Relaxed point defects in LuScC (R3)

Each is one defect in a periodic cell, named by the atoms that it adds and removes. Nearby atoms may have rearranged, and its site needn't be the most stable one. Unless it was free, the lattice is the bulk crystal's, which may come from another functional.

O in place of one C atom (C27Lu28OSc28), relaxed in r2SCAN:
84
Lattice="0 10.4503 5.6378 9.0502 -5.2251 5.6378 9.0502 5.2251 -5.6378" pbc="T T T"
Lu 11.683 2.963 -1.366
Lu 5.775 4.077 -1.366
Lu 9.693 8.636 -1.366
Lu 9.05 5.225 -1.345
Sc 8.393 1.96 -1.235
Sc 12.207 6.288 -1.235
Sc 6.551 7.427 -1.235
C 3.177 1.12 0.025
C 12.213 1.111 0.02
C 6.509 2.206 0.035
C 15.542 2.191 0.025
C 9.662 3.298 0.031
C 3.906 4.543 0.02
C 12.936 4.534 0.035
C 7.075 5.659 0.031
C 10.413 6.719 0.031
C 7.706 8.935 0.035
C 11.032 10.021 0.02
C 8.432 12.364 0.025
Sc 7.016 0.42 1.247
Sc 16.061 0.415 1.243
Sc 1.38 1.559 1.243
Sc 4.524 2.618 1.244
Sc 13.571 2.609 1.244
Sc 14.228 5.866 1.247
Sc 5.906 9.389 1.247
Sc 9.056 10.448 1.244
Sc 9.71 13.701 1.243
Sc 10.429 1.543 1.252
Sc 5.172 5.873 1.252
Sc 11.55 8.26 1.252
Lu 3.887 -0.784 1.364
Lu 12.932 -0.794 1.359
Lu 7.774 3.75 1.352
Lu 16.836 3.758 1.364
Lu 1.896 4.873 1.359
Lu 10.966 4.857 1.352
Lu 8.411 7.068 1.352
Lu 12.322 11.597 1.359
Lu 6.428 12.701 1.364
O 9.05 5.225 2.816
Lu 11.683 -2.254 4.274
Lu 5.771 -1.153 4.278
Lu 9.044 0.001 4.292
Lu 9.69 3.394 4.287
Lu 7.144 5.587 4.287
Lu 16.214 5.575 4.278
Lu 1.257 6.685 4.274
Lu 10.316 6.695 4.287
Lu 4.529 7.842 4.292
Lu 13.577 7.832 4.292
Lu 14.211 11.245 4.274
Lu 5.166 11.254 4.278
Sc 8.385 -3.278 4.401
Sc 12.218 1.07 4.394
Sc 6.529 2.207 4.39
Sc 3.868 4.559 4.394
Sc 12.924 4.551 4.39
Sc 7.697 8.917 4.39
Sc 16.747 8.901 4.401
Sc 11.065 10.046 4.394
Sc 2.019 10.052 4.401
C 9.667 -1.951 5.617
C 7.039 0.449 5.619
C 10.426 1.531 5.606
C 7.716 3.744 5.614
C 11 4.81 5.614
C 5.163 5.881 5.606
C 14.192 5.872 5.619
C 8.435 7.121 5.614
C 2.527 8.279 5.617
C 11.562 8.263 5.606
C 14.956 9.347 5.617
C 5.919 9.355 5.619
Sc 11.53 3.039 6.88
Sc 5.917 4.171 6.88
Sc 9.05 5.225 6.881
Sc 9.704 8.466 6.88
Lu 8.404 1.824 7.003
Lu 12.318 6.366 7.003
Lu 6.428 7.485 7.003
C 9.05 0 8.446
C 4.525 7.838 8.446
C 13.576 7.838 8.446
